Relaxed crystal structures

Li2Zn5RuMo16O56 (P1), relaxed in r2SCAN:
{"group": "P1", "cell": {"a": 10.588, "b": 10.313, "c": 15.501, "alpha": 87.33, "beta": 84.23, "gamma": 58.64}, "sites": [["Ru", "1a", 0.0558, 0.0301, 0.1991], ["Li", "1a", 0.5752, -0.0061, 0.1935], ["Li", "1a", 0.0704, 0.001, 0.6956], ["Zn", "1a", 0.5748, 0.0019, 0.7012], ["Zn", "1a", 0.1721, 0.4995, 0.3053], ["Zn", "1a", 0.6701, 0.507, 0.301], ["Zn", "1a", 0.1809, 0.4981, 0.7974], ["Zn", "1a", 0.6804, 0.4969, 0.8005], ["Mo", "1a", 0.4238, 0.4766, 0.4465], ["Mo", "1a", 0.9216, 0.468, 0.4463], ["Mo", "1a", 0.428, 0.4676, 0.9481], ["Mo", "1a", 0.9255, 0.4818, 0.9432], ["Mo", "1a", 0.3488, 0.9751, 0.053], ["Mo", "1a", 0.8567, 0.9712, 0.0526], ["Mo", "1a", 0.3554, 0.9716, 0.5559], ["Mo", "1a", 0.8544, 0.963, 0.5515], ["Mo", "1a", 0.3781, 0.6203, 0.1707], ["Mo", "1a", 0.8861, 0.6125, 0.1708], ["Mo", "1a", 0.3865, 0.624, 0.6707], ["Mo", "1a", 0.8865, 0.6159, 0.6684], ["Mo", "1a", 0.2562, 0.1098, 0.3324], ["Mo", "1a", 0.7302, 0.1322, 0.3351], ["Mo", "1a", 0.2447, 0.1194, 0.8282], ["Mo", "1a", 0.7532, 0.1109, 0.8286], ["O", "1a", 0.2586, 0.5031, 0.4149], ["O", "1a", 0.7551, 0.4999, 0.4116], ["O", "1a", 0.2682, 0.4892, 0.9106], ["O", "1a", 0.7595, 0.5139, 0.9089], ["O", "1a", 0.4882, -0.0029, 0.0818], ["O", "1a", 0.9892, 0.0149, 0.0904], ["O", "1a", 0.4877, 0.005, 0.5918], ["O", "1a", 0.9967, -0.0189, 0.5805], ["O", "1a", 0.3472, 0.4994, 0.2392], ["O", "1a", 0.8497, 0.4873, 0.2334], ["O", "1a", 0.3527, 0.496, 0.7319], ["O", "1a", 0.8581, 0.489, 0.7334], ["O", "1a", 0.402, 0.9826, 0.2645], ["O", "1a", 0.9063, 1.01, 0.2636], ["O", "1a", 0.4079, 0.9878, 0.7675], ["O", "1a", 0.9029, 0.9831, 0.7628], ["O", "1a", 0.2209, 0.7996, 0.2029], ["O", "1a", 0.7381, 0.7877, 0.2021], ["O", "1a", 0.2388, 0.795, 0.7068], ["O", "1a", 0.7355, 0.7888, 0.7073], ["O", "1a", 0.2439, 0.2796, 0.3007], ["O", "1a", 0.7067, 0.3006, 0.2885], ["O", "1a", 0.222, 0.2916, 0.7889], ["O", "1a", 0.7358, 0.2842, 0.7975], ["O", "1a", 0.1046, 0.0891, 0.3009], ["O", "1a", 0.6116, 0.087, 0.2988], ["O", "1a", 0.1089, 0.0923, 0.7986], ["O", "1a", 0.6046, 0.0969, 0.7999], ["O", "1a", 0.054, 0.5816, 0.2034], ["O", "1a", 0.5426, 0.5978, 0.2004], ["O", "1a", 0.053, 0.589, 0.6977], ["O", "1a", 0.5532, 0.5932, 0.7044], ["O", "1a", 0.0578, 0.2776, 0.4317], ["O", "1a", 0.5666, 0.2833, 0.4309], ["O", "1a", 0.0597, 0.2903, 0.9323], ["O", "1a", 0.5677, 0.2786, 0.9399], ["O", "1a", 0.4005, 0.787, 0.0648], ["O", "1a", 0.9234, 0.7807, 0.0673], ["O", "1a", 0.4136, 0.78, 0.5676], ["O", "1a", 0.902, 0.7739, 0.563], ["O", "1a", 0.3906, 0.5339, 0.064], ["O", "1a", 0.8945, 0.5394, 0.0588], ["O", "1a", 0.3979, 0.5339, 0.5588], ["O", "1a", 0.8946, 0.5234, 0.5604], ["O", "1a", 0.3304, 0.0295, 0.4382], ["O", "1a", 0.818, 0.0267, 0.4354], ["O", "1a", 0.3138, 0.0339, 0.9415], ["O", "1a", 0.8314, 0.0201, 0.9385], ["O", "1a", 0.1854, 0.0843, 0.1291], ["O", "1a", 0.6942, 0.0695, 0.1161], ["O", "1a", 0.1922, 0.0761, 0.6182], ["O", "1a", 0.697, 0.073, 0.6217], ["O", "1a", 0.4747, 0.5837, 0.3788], ["O", "1a", 0.9808, 0.5717, 0.3806], ["O", "1a", 0.4856, 0.57, 0.8815], ["O", "1a", 0.9864, 0.5828, 0.877]]}

LiZn6NbMo16O56 (P1), relaxed in r2SCAN:
{"group": "P1", "cell": {"a": 10.675, "b": 10.272, "c": 15.514, "alpha": 88.1, "beta": 85.73, "gamma": 56.43}, "sites": [["Mo", "1a", 0.0553, 0.0331, 0.1955], ["Li", "1a", 0.5887, 0.0192, 0.1606], ["Zn", "1a", 0.0844, 0.0187, 0.6574], ["Zn", "1a", 0.5941, 0.0072, 0.6892], ["Zn", "1a", 0.1913, 0.5138, 0.2658], ["Zn", "1a", 0.758, 0.4524, 0.2439], ["Zn", "1a", 0.2126, 0.4917, 0.7624], ["Zn", "1a", 0.6867, 0.5269, 0.7655], ["Mo", "1a", 0.4366, 0.5226, 0.3977], ["Mo", "1a", 0.9348, 0.4956, 0.4065], ["Mo", "1a", 0.4485, 0.4906, 0.9167], ["Mo", "1a", 0.9355, 0.5072, 0.8967], ["Mo", "1a", 0.3403, 1.0063, 0.0382], ["Mo", "1a", 0.8785, 0.9795, 0.0203], ["Mo", "1a", 0.3784, 0.9812, 0.5268], ["Mo", "1a", 0.8386, 1.0059, 0.533], ["Mo", "1a", 0.4043, 0.6335, 0.1432], ["Mo", "1a", 0.9171, 0.6253, 0.1242], ["Mo", "1a", 0.4067, 0.6141, 0.6276], ["Mo", "1a", 0.9071, 0.6185, 0.6331], ["Mo", "1a", 0.2892, 0.1165, 0.3048], ["Nb", "1a", 0.7585, 0.1366, 0.3024], ["Mo", "1a", 0.2707, 0.1114, 0.8048], ["Mo", "1a", 0.7795, 0.1303, 0.8027], ["O", "1a", 0.2896, 0.5047, 0.3752], ["O", "1a", 0.7831, 0.5083, 0.3587], ["O", "1a", 0.2984, 0.4965, 0.8743], ["O", "1a", 0.7548, 0.5816, 0.8626], ["O", "1a", 0.4535, 0.0662, 0.0649], ["O", "1a", 1.0023, 0.0014, 0.0812], ["O", "1a", 0.5023, 0.0032, 0.5819], ["O", "1a", 0.9664, 0.0542, 0.5569], ["O", "1a", 0.3678, 0.5093, 0.2021], ["O", "1a", 0.9064, 0.4829, 0.1833], ["O", "1a", 0.3809, 0.488, 0.6928], ["O", "1a", 0.8741, 0.4892, 0.6893], ["O", "1a", 0.4353, 0.9822, 0.2381], ["O", "1a", 0.9605, 0.9557, 0.2656], ["O", "1a", 0.4499, 0.9694, 0.7599], ["O", "1a", 0.9299, 0.9993, 0.7322], ["O", "1a", 0.2507, 0.8175, 0.1811], ["O", "1a", 0.7539, 0.7976, 0.1556], ["O", "1a", 0.2371, 0.7917, 0.6476], ["O", "1a", 0.7715, 0.7932, 0.6858], ["O", "1a", 0.2592, 0.2918, 0.2655], ["O", "1a", 0.842, 0.2323, 0.2249], ["O", "1a", 0.2611, 0.2779, 0.7653], ["O", "1a", 0.7481, 0.308, 0.7659], ["O", "1a", 0.1388, 0.0927, 0.2832], ["O", "1a", 0.6355, 0.1054, 0.255], ["O", "1a", 0.1477, 0.0765, 0.7582], ["O", "1a", 0.6351, 0.1047, 0.7832], ["O", "1a", 0.0758, 0.6092, 0.1631], ["O", "1a", 0.5784, 0.5802, 0.1794], ["O", "1a", 0.0885, 0.5596, 0.6564], ["O", "1a", 0.5579, 0.6078, 0.6685], ["O", "1a", 0.0835, 0.3027, 0.4068], ["O", "1a", 0.612, 0.3663, 0.3454], ["O", "1a", 0.0475, 0.3075, 0.8786], ["O", "1a", 0.6048, 0.2996, 0.9116], ["O", "1a", 0.4325, 0.8059, 0.0526], ["O", "1a", 0.9386, 0.7843, 0.0227], ["O", "1a", 0.4367, 0.7874, 0.529], ["O", "1a", 0.9203, 0.8064, 0.5427], ["O", "1a", 0.4039, 0.5662, 0.0306], ["O", "1a", 0.9262, 0.5409, 0.0129], ["O", "1a", 0.4472, 0.518, 0.5169], ["O", "1a", 0.8811, 0.5748, 0.5186], ["O", "1a", 0.372, 0.0504, 0.4131], ["O", "1a", 0.777, 0.0703, 0.4228], ["O", "1a", 0.299, 0.0528, 0.9224], ["O", "1a", 0.8788, 0.0413, 0.9071], ["O", "1a", 0.174, 0.1015, 0.1083], ["O", "1a", 0.704, 0.0828, 0.0716], ["O", "1a", 0.2022, 0.0876, 0.582], ["O", "1a", 0.6828, 0.1017, 0.6069], ["O", "1a", 0.3985, 0.6947, 0.3576], ["O", "1a", 0.9974, 0.5933, 0.3421], ["O", "1a", 0.4928, 0.5986, 0.8486], ["O", "1a", 1.0159, 0.5916, 0.8354]]}

LiZn6Mo16TcO56 (P1), relaxed in r2SCAN:
{"group": "P1", "cell": {"a": 10.629, "b": 17.616, "c": 9.811, "alpha": 89.88, "beta": 52.03, "gamma": 89.58}, "sites": [["Tc", "1a", 0.3821, 0.0157, 0.3832], ["Li", "1a", 0.887, -0.0003, 0.3771], ["Zn", "1a", 0.3723, 0.4997, 0.3991], ["Zn", "1a", 0.8732, 0.502, 0.3985], ["Zn", "1a", 0.1318, 0.2517, 0.5968], ["Zn", "1a", 0.6296, 0.2494, 0.6032], ["Zn", "1a", 0.1199, 0.7521, 0.603], ["Zn", "1a", 0.62, 0.7509, 0.6075], ["Mo", "1a", 0.2214, 0.2359, 0.8892], ["Mo", "1a", 0.725, 0.237, 0.8882], ["Mo", "1a", 0.2127, 0.7375, 0.8907], ["Mo", "1a", 0.7129, 0.7368, 0.8939], ["Mo", "1a", 0.281, 0.4876, 0.1096], ["Mo", "1a", 0.7806, 0.4867, 0.1109], ["Mo", "1a", 0.2933, 0.9813, 0.095], ["Mo", "1a", 0.7929, 0.986, 0.0956], ["Mo", "1a", 0.0259, 0.3089, 0.3369], ["Mo", "1a", 0.5284, 0.3076, 0.3375], ["Mo", "1a", 0.0183, 0.8067, 0.3401], ["Mo", "1a", 0.521, 0.808, 0.3417], ["Mo", "1a", 0.4889, 0.0553, 0.6512], ["Mo", "1a", 0.9754, 0.0621, 0.6549], ["Mo", "1a", 0.4741, 0.5585, 0.6617], ["Mo", "1a", 0.9743, 0.5584, 0.6634], ["O", "1a", 0.1104, 0.251, 0.814], ["O", "1a", 0.6084, 0.2531, 0.8215], ["O", "1a", 0.0986, 0.7551, 0.8206], ["O", "1a", 0.5948, 0.751, 0.828], ["O", "1a", 0.4129, -0.0042, 0.165], ["O", "1a", 0.9151, 0.002, 0.1505], ["O", "1a", 0.3943, 0.5015, 0.1815], ["O", "1a", 0.8944, 0.5039, 0.1807], ["O", "1a", 0.371, 0.2437, 0.4601], ["O", "1a", 0.8686, 0.246, 0.4674], ["O", "1a", 0.36, 0.7473, 0.4708], ["O", "1a", 0.8568, 0.7461, 0.4747], ["O", "1a", 0.1333, 0.495, 0.5355], ["O", "1a", 0.6343, 0.4955, 0.5348], ["O", "1a", 0.1485, 1.0014, 0.5195], ["O", "1a", 0.6402, 0.9934, 0.5141], ["O", "1a", 0.4244, 0.3937, 0.4108], ["O", "1a", 0.9234, 0.3953, 0.4055], ["O", "1a", 0.4277, 0.8973, 0.4063], ["O", "1a", 0.9303, 0.8948, 0.3929], ["O", "1a", 0.0758, 0.1488, 0.5778], ["O", "1a", 0.5878, 0.1417, 0.5957], ["O", "1a", 0.0747, 0.6447, 0.5947], ["O", "1a", 0.5731, 0.6451, 0.5915], ["O", "1a", 0.3606, 0.0492, 0.5906], ["O", "1a", 0.864, 0.0457, 0.5871], ["O", "1a", 0.3557, 0.5441, 0.5966], ["O", "1a", 0.8562, 0.546, 0.5972], ["O", "1a", 0.1464, 0.2978, 0.4008], ["O", "1a", 0.6452, 0.2931, 0.4047], ["O", "1a", 0.1393, 0.7958, 0.4047], ["O", "1a", 0.6411, 0.794, 0.4048], ["O", "1a", 0.2726, 0.1409, 0.8668], ["O", "1a", 0.7801, 0.141, 0.859], ["O", "1a", 0.2647, 0.642, 0.8627], ["O", "1a", 0.7675, 0.6416, 0.8685], ["O", "1a", 0.231, 0.3925, 0.131], ["O", "1a", 0.7312, 0.391, 0.1374], ["O", "1a", 0.2415, 0.8871, 0.1203], ["O", "1a", 0.7396, 0.8916, 0.1291], ["O", "1a", 0.1046, 0.2656, 0.1192], ["O", "1a", 0.6116, 0.2641, 0.1176], ["O", "1a", 0.0967, 0.7635, 0.1215], ["O", "1a", 0.6007, 0.7667, 0.1227], ["O", "1a", 0.4102, 0.0101, 0.8645], ["O", "1a", 0.8987, 0.0113, 0.8658], ["O", "1a", 0.3958, 0.5173, 0.8808], ["O", "1a", 0.8939, 0.5143, 0.8812], ["O", "1a", 0.1229, 0.0338, 0.224], ["O", "1a", 0.6139, 0.0417, 0.2357], ["O", "1a", 0.1044, 0.5392, 0.2427], ["O", "1a", 0.6035, 0.5379, 0.2424], ["O", "1a", 0.3983, 0.2866, 0.7578], ["O", "1a", 0.8979, 0.2897, 0.7574], ["O", "1a", 0.3886, 0.789, 0.7611], ["O", "1a", 0.8864, 0.7891, 0.7602]]}

LiZn6Mo16TcO56 (P1), relaxed in r2SCAN:
{"group": "P1", "cell": {"a": 10.646, "b": 11.717, "c": 15.545, "alpha": 48.57, "beta": 84.95, "gamma": 86.39}, "sites": [["Tc", "1a", 0.0694, 0.0274, 0.1807], ["Li", "1a", 0.5739, 0.0015, 0.1925], ["Zn", "1a", 0.0727, -0.0064, 0.6987], ["Zn", "1a", 0.5759, 0.0052, 0.6928], ["Zn", "1a", 0.4285, 0.492, 0.0577], ["Zn", "1a", 0.9242, 0.5018, 0.0496], ["Zn", "1a", 0.4278, 0.4989, 0.5519], ["Zn", "1a", 0.923, 0.5072, 0.5487], ["Mo", "1a", 0.1638, 0.4803, 0.2032], ["Mo", "1a", 0.6647, 0.4604, 0.2186], ["Mo", "1a", 0.1636, 0.4867, 0.698], ["Mo", "1a", 0.6601, 0.4601, 0.7187], ["Mo", "1a", 0.3392, 0.9812, 0.0621], ["Mo", "1a", 0.838, 0.9603, 0.0682], ["Mo", "1a", 0.338, 0.9798, 0.5666], ["Mo", "1a", 0.838, 0.9565, 0.5714], ["Mo", "1a", 0.1925, 0.6134, 0.3627], ["Mo", "1a", 0.6905, 0.6159, 0.3626], ["Mo", "1a", 0.1938, 0.6081, 0.8656], ["Mo", "1a", 0.6898, 0.6133, 0.8633], ["Mo", "1a", 0.3097, 0.1049, 0.2775], ["Mo", "1a", 0.8023, 0.1183, 0.2723], ["Mo", "1a", 0.3061, 0.1138, 0.7701], ["Mo", "1a", 0.8084, 0.1163, 0.7698], ["O", "1a", 0.0167, 0.5171, 0.1463], ["O", "1a", 0.5141, 0.4851, 0.1722], ["O", "1a", 0.0156, 0.5307, 0.6415], ["O", "1a", 0.5098, 0.4873, 0.6707], ["O", "1a", 0.4864, 0.0181, 0.0742], ["O", "1a", 0.9924, -0.0121, 0.0904], ["O", "1a", 0.4843, 0.0302, 0.5758], ["O", "1a", 0.9887, -0.0222, 0.5957], ["O", "1a", 0.096, 0.4901, 0.4874], ["O", "1a", 0.5976, 0.493, 0.4912], ["O", "1a", 0.0951, 0.4813, 0.9884], ["O", "1a", 0.5985, 0.4917, 0.9922], ["O", "1a", 0.3934, 0.9775, 0.276], ["O", "1a", 0.9052, 0.9973, 0.2631], ["O", "1a", 0.4026, 0.9873, 0.771], ["O", "1a", 0.9027, 0.9932, 0.7647], ["O", "1a", 0.1335, 0.7918, 0.3081], ["O", "1a", 0.6233, 0.7898, 0.3003], ["O", "1a", 0.1328, 0.7834, 0.8149], ["O", "1a", 0.6202, 0.7886, 0.8038], ["O", "1a", 0.38, 0.277, 0.1606], ["O", "1a", 0.8641, 0.2924, 0.147], ["O", "1a", 0.3696, 0.2883, 0.6492], ["O", "1a", 0.8758, 0.2911, 0.6532], ["O", "1a", 0.1514, 0.0901, 0.2543], ["O", "1a", 0.6566, 0.0855, 0.255], ["O", "1a", 0.1547, 0.0865, 0.7518], ["O", "1a", 0.6578, 0.0953, 0.745], ["O", "1a", 0.3447, 0.5817, 0.4081], ["O", "1a", 0.8423, 0.6009, 0.4061], ["O", "1a", 0.3441, 0.572, 0.9156], ["O", "1a", 0.8414, 0.5965, 0.9061], ["O", "1a", 0.1976, 0.2884, 0.2894], ["O", "1a", 0.7117, 0.2696, 0.2994], ["O", "1a", 0.1931, 0.2941, 0.7811], ["O", "1a", 0.7048, 0.2705, 0.7982], ["O", "1a", 0.3078, 0.7902, 0.1706], ["O", "1a", 0.7972, 0.7709, 0.176], ["O", "1a", 0.3123, 0.7879, 0.6789], ["O", "1a", 0.7916, 0.7682, 0.6789], ["O", "1a", 0.1611, 0.5414, 0.2871], ["O", "1a", 0.6646, 0.5159, 0.305], ["O", "1a", 0.1667, 0.5408, 0.7865], ["O", "1a", 0.6612, 0.5133, 0.8078], ["O", "1a", 0.3359, 0.0261, 0.4266], ["O", "1a", 0.8378, 0.0132, 0.4283], ["O", "1a", 0.3315, 0.0371, 0.9196], ["O", "1a", 0.8376, 0.0166, 0.9254], ["O", "1a", 0.2265, 0.0864, 0.0792], ["O", "1a", 0.7339, 0.0662, 0.0801], ["O", "1a", 0.2206, 0.0786, 0.5797], ["O", "1a", 0.7331, 0.0667, 0.5821], ["O", "1a", 0.2786, 0.5771, 0.0896], ["O", "1a", 0.7687, 0.5693, 0.0985], ["O", "1a", 0.2777, 0.5846, 0.5842], ["O", "1a", 0.766, 0.5686, 0.6]]}
